Relaxed structures: P42/mnm CoF2(101) on I-42d CaGeN2(101)

2 cells of CoF2(101) on 2 of CaGeN2(101), with [10-1] along [010]; the film is strained by −3.2% and −3.8% in the plane and +4.1% along its normal. The learned potential PET-MAD placed the film on the substrate, for up to three pairs of terminations. DFT then relaxed up to 6 Å on each side of the interface, with the rest of the substrate held and the rest of the film rigid, and the same atoms of each slab alone.

The interface (20 Ca, 28 Co, 56 F, 20 Ge and 40 N atoms), relaxed in r2SCAN+rVV10:
164
Lattice="2.8293 4.6408 0 -7.6122 4.6408 0 0 0 53.76" pbc="T T F"
N -3.811 7.662 6.678
Ca -1.701 7.029 6.83
Ca -5.708 6.604 7.176
N 0.769 4.032 8.139
N -4.566 4.296 8.127
Ge -3.563 8.45 8.289
Ge -0.967 3.921 8.542
N -1.904 5.426 8.731
N -7.094 5.37 8.99
N -1.768 2.534 9.335
Ge -3.708 5.375 9.326
Ge 1.545 5.361 9.275
N -4.043 7.179 9.612
Ca -1.131 7.015 10.284
Ca 1.332 2.42 10.419
N 0.833 4.768 10.916
N -4.175 4.627 10.974
Ca -6.458 3.982 11.467
Ca -1.382 3.974 11.529
N 0.273 1.425 12.356
N -2.119 6.066 12.356
Ge -1.516 0.924 12.554
Ge -3.907 5.565 12.554
N -2.338 2.513 13.092
N -4.729 7.153 13.092
Ge -4.126 2.516 13.631
Ge 1.095 2.516 13.631
N -4.5 4.335 13.828
N 0.721 4.335 13.828
Ca -6.737 4.107 14.708
Ca -1.516 4.107 14.708
N 0.502 1.789 15.246
N -1.89 6.43 15.246
Ca -1.735 1.058 15.785
Ca -4.126 5.698 15.785
N -2.557 3.15 16.665
N -4.948 7.791 16.665
Ge -4.345 2.649 16.862
Ge 0.876 2.649 16.862
N -5.167 4.237 17.401
N 0.054 4.237 17.401
Ge -6.956 4.24 17.939
Ge -1.735 4.24 17.939
N 0.283 1.419 18.137
N -2.109 6.06 18.137
Ca -1.954 1.191 19.016
Ca -4.345 5.832 19.016
N -2.328 3.514 19.555
N -4.719 8.155 19.555
Ca -4.564 2.782 20.093
Ca 0.657 2.783 20.093
N -5.386 4.875 20.973
N -0.165 4.875 20.973
Ge -7.174 4.374 21.17
Ge -1.954 4.374 21.17
N -0.384 1.322 21.709
N -2.776 5.962 21.709
Ge -2.173 1.325 22.247
Ge -4.564 5.965 22.247
N -2.546 3.144 22.445
N -4.938 7.785 22.445
Ca 0.477 2.896 23.308
Ca -4.737 2.887 23.4
N -5.17 5.224 23.829
N 0.039 5.207 23.828
Ca -2.234 4.528 24.392
Ca -4.547 9.103 24.433
Ge -4.948 5.986 25.523
Ge 0.246 6.015 25.493
N -0.75 1.655 25.622
N -3.139 6.346 25.607
N -3.396 3.013 25.703
N -5.776 7.646 25.79
Ge 0.128 3.052 26.342
N -5.765 4.675 26.546
Ge -2.207 7.636 26.547
N -0.555 4.69 26.564
Ca -2.754 4.742 27.611
Ca 2.504 4.762 27.558
F 0.36 2.352 28.207
N -1.866 7.014 28.29
F 0.78 5.03 29.216
F -4.308 5.634 29.233
F -1.886 3.388 29.285
F -6.751 4.197 29.319
Co -0.44 6.584 29.383
Co -3.034 7.12 29.713
Co -0.023 3.379 29.98
Co -5.887 5.608 30.377
F -5.761 7.632 30.731
F -0.138 1.469 30.842
F -1.881 5.875 30.825
F -6.187 3.922 31.819
F -2.558 2.002 31.864
F -0.397 3.823 31.905
F -4.421 5.919 31.879
Co -0.786 1.968 32.68
Co -1.14 5.46 32.654
Co -5.031 7.706 32.651
Co -4.471 4.195 32.768
F 1.031 2.115 33.516
F -2.712 4.46 33.513
F 1.982 4.746 33.488
F -1.824 7.059 33.57
F -1.489 2.317 34.579
F -5.295 4.637 34.579
F -0.515 4.907 34.581
F -4.321 7.228 34.581
Co -2.09 3.967 35.421
Co 1.228 5.128 35.418
Co -5.896 6.287 35.421
Co -2.578 7.448 35.418
F 0.14 0.709 36.26
F -3.666 3.029 36.26
F 1.117 3.299 36.259
F -2.689 5.62 36.259
F -1.421 3.421 37.309
F 0.434 5.471 37.307
F -5.227 5.742 37.309
F -3.372 7.792 37.307
Co -2.996 2.481 38.148
Co 0.322 3.641 38.146
Co -6.802 4.801 38.148
Co -3.484 5.962 38.146
F 0.211 1.813 38.987
F 2.063 3.864 38.988
F -3.595 4.134 38.987
F -1.743 6.184 38.988
F -2.327 1.935 40.036
F -0.472 3.985 40.034
F -6.133 4.256 40.036
F -4.278 6.306 40.034
Co -0.584 2.155 40.873
Co -4.39 4.476 40.873
Co -1.073 5.636 40.876
Co -4.879 7.956 40.876
F 1.157 2.377 41.715
F -2.649 4.698 41.715
F 2.134 4.968 41.714
F -1.672 7.288 41.714
F -1.316 2.556 42.766
F -5.122 4.877 42.766
F -0.383 5.168 42.767
F -4.189 7.489 42.767
Co -1.908 4.21 43.61
Co 1.36 5.402 43.609
Co -5.714 6.53 43.61
Co -2.446 7.722 43.609
F 0.328 0.905 44.361
F -3.478 3.225 44.361
F 1.203 3.553 44.362
F -2.603 5.873 44.362
F -1.27 3.768 45.55
F 0.676 5.766 45.549
F -5.076 6.089 45.55
F -3.13 8.087 45.549
Co -2.935 2.834 46.276
Co 0.609 3.857 46.276
Co -6.741 5.154 46.276
Co -3.197 6.177 46.276
F 0.308 2.16 47.108
F 2.327 4.113 47.112
F -3.498 4.48 47.108
F -1.479 6.433 47.112

The strained slab of P42/mnm CoF2(101) alone (28 Co and 56 F atoms), relaxed in r2SCAN+rVV10:
84
Lattice="2.8293 4.6408 0 -7.6122 4.6408 0 0 0 32" pbc="T T F"
F -1.682 3.195 7.031
F 0.311 5.16 7.029
F -5.489 5.515 7.029
F -3.494 7.48 7.029
Co -3.082 2.169 7.852
Co 0.044 3.446 7.852
Co -6.888 4.489 7.851
Co -3.763 5.766 7.852
F -0.045 1.542 8.596
F 1.903 3.538 8.597
F -3.853 3.862 8.596
F -1.905 5.858 8.596
F -2.534 1.766 9.775
F -0.561 3.748 9.777
F -6.343 4.087 9.775
F -4.372 6.069 9.775
Co -0.738 1.91 10.544
Co -4.546 4.231 10.543
Co -1.26 5.41 10.543
Co -5.066 7.731 10.544
F 1.014 2.131 11.386
F -2.793 4.452 11.386
F 1.94 4.75 11.384
F -1.865 7.07 11.384
F -1.507 2.334 12.432
F -5.313 4.654 12.432
F -0.533 4.925 12.434
F -4.339 7.245 12.434
Co -2.108 3.984 13.274
Co 1.211 5.145 13.271
Co -5.914 6.304 13.274
Co -2.595 7.465 13.271
F 0.123 0.726 14.113
F -3.684 3.046 14.113
F 1.099 3.317 14.112
F -2.707 5.637 14.112
F -1.439 3.439 15.161
F 0.417 5.489 15.159
F -5.245 5.759 15.161
F -3.39 7.809 15.159
Co -3.014 2.498 16.001
Co 0.305 3.659 15.998
Co -6.82 4.818 16.001
Co -3.501 5.979 15.998
F 0.193 1.831 16.84
F 2.046 3.881 16.841
F -3.613 4.151 16.84
F -1.76 6.201 16.841
F -2.345 1.953 17.889
F -0.489 4.002 17.887
F -6.151 4.273 17.889
F -4.296 6.323 17.887
Co -0.601 2.173 18.726
Co -4.407 4.493 18.726
Co -1.091 5.653 18.729
Co -4.897 7.973 18.729
F 1.14 2.395 19.568
F -2.666 4.715 19.568
F 2.116 4.985 19.567
F -1.69 7.306 19.567
F -1.334 2.573 20.618
F -5.14 4.894 20.618
F -0.4 5.186 20.619
F -4.206 7.506 20.619
Co -1.925 4.227 21.463
Co 1.342 5.419 21.462
Co -5.732 6.547 21.463
Co -2.464 7.739 21.462
F 0.31 0.922 22.214
F -3.496 3.242 22.214
F 1.185 3.57 22.214
F -2.621 5.891 22.214
F -1.288 3.786 23.402
F 0.659 5.784 23.402
F -5.094 6.106 23.402
F -3.148 8.104 23.402
Co -2.953 2.851 24.129
Co 0.591 3.874 24.128
Co -6.759 5.171 24.129
Co -3.215 6.194 24.128
F 0.29 2.177 24.96
F 2.309 4.13 24.965
F -3.516 4.498 24.96
F -1.497 6.45 24.965

The interface (20 Ca, 28 Co, 56 F, 20 Ge and 40 N atoms), relaxed in r2SCAN+rVV10:
164
Lattice="2.8293 4.6408 0 -7.6122 4.6408 0 0 0 56" pbc="T T F"
Ca -2.931 5.706 7.37
N -3.939 7.614 7.439
Ca -5.97 6.764 7.959
N -4.592 4.623 8.725
N 0.731 4.057 8.98
Ge -3.473 8.477 8.953
Ge -0.987 3.895 9.417
N -1.95 5.381 9.558
N -7.101 5.384 9.706
Ge 1.564 5.356 10.103
Ge -3.76 5.457 10.148
N -1.736 2.525 10.275
N -3.878 7.282 10.41
Ca -1.195 7.051 11.002
Ca 1.387 2.386 11.214
N -4.269 4.69 11.746
N 0.894 4.707 11.741
Ca -6.487 3.998 12.281
Ca -1.325 3.96 12.365
N 0.273 1.425 13.156
N -2.119 6.066 13.156
Ge -1.516 0.924 13.354
Ge -3.907 5.565 13.354
N -2.338 2.513 13.892
N -4.729 7.153 13.892
Ge -4.126 2.516 14.431
Ge 1.095 2.516 14.431
N -4.5 4.335 14.628
N 0.721 4.335 14.628
Ca -6.737 4.107 15.508
Ca -1.516 4.107 15.508
N 0.502 1.789 16.046
N -1.89 6.43 16.046
Ca -1.735 1.058 16.585
Ca -4.126 5.698 16.585
N -2.557 3.15 17.465
N -4.948 7.791 17.465
Ge -4.345 2.649 17.662
Ge 0.876 2.649 17.662
N -5.167 4.237 18.201
N 0.054 4.237 18.201
Ge -6.956 4.24 18.739
Ge -1.735 4.24 18.739
N 0.283 1.419 18.937
N -2.109 6.06 18.937
Ca -1.954 1.191 19.816
Ca -4.345 5.832 19.816
N -2.328 3.514 20.355
N -4.719 8.155 20.355
Ca -4.564 2.782 20.893
Ca 0.657 2.783 20.893
N -5.386 4.875 21.773
N -0.165 4.875 21.773
Ge -7.174 4.374 21.97
Ge -1.954 4.374 21.97
N -0.384 1.322 22.509
N -2.776 5.962 22.509
Ge -2.173 1.325 23.047
Ge -4.564 5.965 23.047
N -2.546 3.144 23.245
N -4.938 7.785 23.245
Ca 0.44 2.888 24.049
Ca -4.769 2.931 24.107
N 0.049 5.209 24.648
N -5.153 5.222 24.661
Ca -2.213 4.559 25.212
Ca -4.476 9.035 25.423
N -3.071 6.776 26.025
N -0.659 1.805 26.159
Ge -4.759 6.044 26.266
Ge 0.352 6.041 26.3
N -3.241 3.003 26.714
N -5.67 7.607 26.819
Ge 0.185 3.119 27.022
Ge -4.977 3.056 27.376
N -0.49 4.731 27.381
N -5.088 4.893 27.669
Ca -2.568 4.532 28.495
N -2.63 6.883 28.971
Ca -5.066 6.826 29.113
F 0.377 2.92 29.948
F -4.779 8.783 30.342
F -2.487 1.835 30.453
F -1.639 4.629 30.643
Co -1.835 6.682 30.561
Co 0.985 4.64 30.785
F -4.873 5.654 30.931
Co -1.151 2.891 31.467
Co -6.15 4.447 31.645
F -0.654 1.103 32.209
F -4.658 3.24 32.172
F 0.375 3.754 32.442
F -4.54 8.117 33.125
F -2.093 3.107 33.252
F -5.87 5.532 33.401
F -1.289 5.751 33.364
Co -0.082 0.63 34.139
Co -3.87 2.907 34.09
Co -0.607 4.149 34.177
Co -4.346 6.47 34.154
F -3.731 4.77 34.924
F 0.001 2.45 35.003
F 1.022 5.012 35
F -2.786 7.371 35.013
F -3.116 2.591 36.03
F -1.258 4.643 36.028
F -6.922 4.911 36.03
F -5.064 6.963 36.028
Co 0.805 2.101 36.869
Co -3.001 4.421 36.869
Co 0.317 5.581 36.867
Co -3.489 7.901 36.867
F -0.939 1.877 37.708
F 0.917 3.931 37.709
F -4.745 4.197 37.708
F -2.889 6.252 37.709
F -2.21 4.077 38.757
F -0.352 6.129 38.755
F -6.016 6.397 38.757
F -4.159 8.449 38.755
Co -1.606 2.426 39.594
Co 1.711 3.587 39.597
Co -5.413 4.746 39.594
Co -2.095 5.908 39.597
F -1.006 0.776 40.436
F -4.812 3.097 40.436
F -0.033 3.362 40.435
F -3.839 5.683 40.435
F -2.276 2.974 41.483
F -6.082 5.295 41.483
F -1.304 5.563 41.485
F -5.11 7.883 41.485
Co -0.212 0.432 42.325
Co -4.018 2.753 42.325
Co -0.7 3.912 42.322
Co -4.507 6.232 42.322
F -0.1 2.263 43.164
F -3.906 4.583 43.164
F 0.873 4.849 43.163
F -2.933 7.169 43.163
F -3.287 2.353 44.215
F -1.392 4.38 44.214
F -7.093 4.674 44.215
F -5.198 6.7 44.214
Co 0.673 1.828 45.059
Co -3.133 4.148 45.059
Co 0.133 5.338 45.058
Co -3.673 7.659 45.058
F -1.125 1.683 45.81
F 0.829 3.675 45.81
F -4.931 4.004 45.81
F -2.977 5.995 45.81
F -2.449 3.783 46.998
F -0.504 5.779 46.997
F -6.255 6.104 46.998
F -4.31 8.099 46.997
Co -1.667 2.073 47.724
Co 1.425 3.371 47.725
Co -5.473 4.393 47.724
Co -2.381 5.691 47.725
F -0.296 3.118 48.556
F 1.722 5.069 48.56
F -4.102 5.438 48.556
F -2.084 7.389 48.56
